Relaxed surfaces of MnN (Cm)

Miller indices refer to the conventional cell with roughly a = 9.3 Å, b = 12.6 Å, c = 9.4 Å, beta = 89.3°. A slab's termination, or an adsorbate's site, needn't be the most stable one. Unless it was free, the lattice is the bulk crystal's, which may come from another functional.

A (010) slab with H added as an adsorbate (1 H, 58 Mn and 58 N atoms, net moment 8.1 μB), relaxed in r2SCAN with the first 78 atoms held:
117
Lattice="0.0982 9.2701 0 -9.341 0 0 0 0 25.0551" pbc="T T F"
N -9.307 0.013 5.757
Mn -7.541 0.883 6.01
Mn -3.691 2.779 6.031
Mn -6.506 3.687 6.041
Mn 0.042 4.644 6.02
Mn -2.743 5.58 6.033
Mn -5.54 6.478 6.029
Mn -4.676 0.002 6.056
N -2.765 0.923 6.113
N -5.624 1.827 6.106
Mn -0.87 1.781 6.064
N -8.374 2.723 6.141
N -1.815 3.704 6.107
N -4.627 4.63 6.081
N -7.426 5.566 6.1
N -0.853 6.52 6.119
N -3.67 7.421 6.086
Mn -8.359 7.491 6.072
N -6.497 8.375 6.149
Mn -1.709 8.39 6.096
Mn -2.735 0.926 8.138
Mn -5.596 1.843 8.128
Mn -8.428 2.817 8.134
Mn -1.808 3.714 8.125
Mn -4.597 4.606 8.135
Mn -7.422 5.56 8.116
Mn -0.862 6.557 8.132
Mn -3.676 7.406 8.124
Mn -6.455 8.287 8.143
N -4.742 0.003 8.191
N -0.913 1.96 8.195
N -3.668 2.814 8.191
N -6.547 3.665 8.189
N 0 4.655 8.188
N -2.714 5.56 8.192
N -5.49 6.464 8.192
N -8.27 7.343 8.19
N -1.896 8.282 8.176
Mn -4.683 0 10.23
Mn -7.525 0.895 10.221
N -2.763 0.937 10.225
N -5.63 1.825 10.216
Mn -0.878 1.831 10.194
N -8.382 2.747 10.196
Mn -3.693 2.788 10.243
Mn -6.525 3.696 10.224
N -1.806 3.713 10.214
N -4.627 4.623 10.236
Mn 0.043 4.639 10.202
N -7.429 5.562 10.157
Mn -2.723 5.568 10.241
Mn -5.546 6.475 10.234
N -0.842 6.511 10.21
Mn -8.344 7.442 10.181
N -3.666 7.418 10.242
N -6.499 8.352 10.209
Mn -1.721 8.376 10.167
N -9.321 0.008 10.378
N -9.272 4.643 12.177
Mn -2.772 0.933 12.314
Mn -5.595 1.84 12.321
N -0.891 1.876 12.345
N -3.715 2.783 12.313
N -6.548 3.717 12.346
Mn -4.634 4.635 12.325
Mn -7.475 5.53 12.334
N -2.714 5.572 12.33
N -5.581 6.46 12.34
Mn -3.643 7.423 12.312
Mn -6.476 8.331 12.331
N -1.757 8.348 12.341
N -4.578 9.258 12.319
Mn -0.006 0.004 12.353
N -7.479 0.927 12.398
Mn -8.393 2.807 12.374
Mn -1.77 3.741 12.388
Mn -0.829 6.466 12.361
N -8.333 7.382 12.359
N -0.049 0.016 14.368
Mn -7.473 0.929 14.43
N -2.763 0.92 14.364
N -5.539 1.832 14.363
Mn -0.916 1.924 14.43
N -8.324 2.715 14.375
Mn -3.731 2.767 14.421
N -1.944 3.644 14.394
Mn -6.502 3.653 14.417
N -4.69 4.636 14.362
Mn -2.687 5.556 14.425
Mn -5.544 6.481 14.413
N -0.86 6.587 14.372
N -3.623 7.447 14.364
Mn -8.374 7.452 14.426
N -6.496 8.307 14.367
Mn -1.758 8.345 14.424
Mn -4.547 9.24 14.419
N -6.539 3.733 16.429
N -8.314 7.365 16.432
Mn -0.006 0.006 16.539
N -7.465 0.932 16.46
Mn -2.794 0.932 16.528
Mn -5.581 1.843 16.527
N -0.911 1.875 16.456
Mn -8.379 2.778 16.494
N -3.725 2.776 16.477
Mn -1.842 3.716 16.465
Mn -4.626 4.632 16.507
N -2.73 5.562 16.471
N -5.582 6.461 16.457
Mn -0.865 6.489 16.501
Mn -3.652 7.411 16.529
Mn -6.456 8.334 16.516
N -1.774 8.342 16.459
N -4.58 9.267 16.482
Mn -7.404 5.56 16.55
N -9.264 4.644 17.021
H -9.281 4.633 18.048

A (010) slab (58 Mn and 58 N atoms, net moment 7.9 μB), relaxed in r2SCAN with the first 78 atoms held:
116
Lattice="0.0982 9.2701 0 -9.341 0 0 0 0 25.0551" pbc="T T F"
N -9.307 0.013 5.757
Mn -7.541 0.883 6.01
Mn -3.691 2.779 6.031
Mn -6.506 3.687 6.041
Mn 0.042 4.644 6.02
Mn -2.743 5.58 6.033
Mn -5.54 6.478 6.029
Mn -4.676 0.002 6.056
N -2.765 0.923 6.113
N -5.624 1.827 6.106
Mn -0.87 1.781 6.064
N -8.374 2.723 6.141
N -1.815 3.704 6.107
N -4.627 4.63 6.081
N -7.426 5.566 6.1
N -0.853 6.52 6.119
N -3.67 7.421 6.086
Mn -8.359 7.491 6.072
N -6.497 8.375 6.149
Mn -1.709 8.39 6.096
Mn -2.735 0.926 8.138
Mn -5.596 1.843 8.128
Mn -8.428 2.817 8.134
Mn -1.808 3.714 8.125
Mn -4.597 4.606 8.135
Mn -7.422 5.56 8.116
Mn -0.862 6.557 8.132
Mn -3.676 7.406 8.124
Mn -6.455 8.287 8.143
N -4.742 0.003 8.191
N -0.913 1.96 8.195
N -3.668 2.814 8.191
N -6.547 3.665 8.189
N 0 4.655 8.188
N -2.714 5.56 8.192
N -5.49 6.464 8.192
N -8.27 7.343 8.19
N -1.896 8.282 8.176
Mn -4.683 0 10.23
Mn -7.525 0.895 10.221
N -2.763 0.937 10.225
N -5.63 1.825 10.216
Mn -0.878 1.831 10.194
N -8.382 2.747 10.196
Mn -3.693 2.788 10.243
Mn -6.525 3.696 10.224
N -1.806 3.713 10.214
N -4.627 4.623 10.236
Mn 0.043 4.639 10.202
N -7.429 5.562 10.157
Mn -2.723 5.568 10.241
Mn -5.546 6.475 10.234
N -0.842 6.511 10.21
Mn -8.344 7.442 10.181
N -3.666 7.418 10.242
N -6.499 8.352 10.209
Mn -1.721 8.376 10.167
N -9.321 0.008 10.378
N -9.272 4.643 12.177
Mn -2.772 0.933 12.314
Mn -5.595 1.84 12.321
N -0.891 1.876 12.345
N -3.715 2.783 12.313
N -6.548 3.717 12.346
Mn -4.634 4.635 12.325
Mn -7.475 5.53 12.334
N -2.714 5.572 12.33
N -5.581 6.46 12.34
Mn -3.643 7.423 12.312
Mn -6.476 8.331 12.331
N -1.757 8.348 12.341
N -4.578 9.258 12.319
Mn -0.006 0.004 12.353
N -7.479 0.927 12.398
Mn -8.393 2.807 12.374
Mn -1.77 3.741 12.388
Mn -0.829 6.466 12.361
N -8.333 7.382 12.359
N -0.048 0.02 14.367
Mn -7.47 0.925 14.439
N -2.76 0.927 14.361
N -5.538 1.83 14.362
Mn -0.91 1.922 14.422
N -8.319 2.707 14.364
Mn -3.724 2.773 14.431
N -1.943 3.648 14.378
Mn -6.504 3.653 14.412
N -4.693 4.637 14.363
Mn -2.684 5.56 14.417
Mn -5.545 6.478 14.428
N -0.862 6.596 14.358
N -3.619 7.449 14.362
Mn -8.377 7.451 14.42
N -6.497 8.3 14.365
Mn -1.758 8.35 14.43
Mn -4.547 9.243 14.417
N -0.901 1.883 16.435
N -6.543 3.739 16.409
N -2.716 5.56 16.441
N -5.571 6.464 16.449
N -8.323 7.362 16.414
Mn -0.004 0.008 16.534
N -7.473 0.93 16.455
Mn -2.79 0.945 16.521
Mn -5.588 1.845 16.525
N -3.718 2.786 16.468
Mn -8.408 2.856 16.485
Mn -1.755 3.758 16.46
Mn -4.625 4.638 16.498
Mn -7.49 5.519 16.547
Mn -0.819 6.418 16.493
Mn -3.641 7.414 16.523
Mn -6.453 8.324 16.512
N -1.765 8.341 16.45
N -4.576 9.267 16.472
N -9.258 4.649 16.794
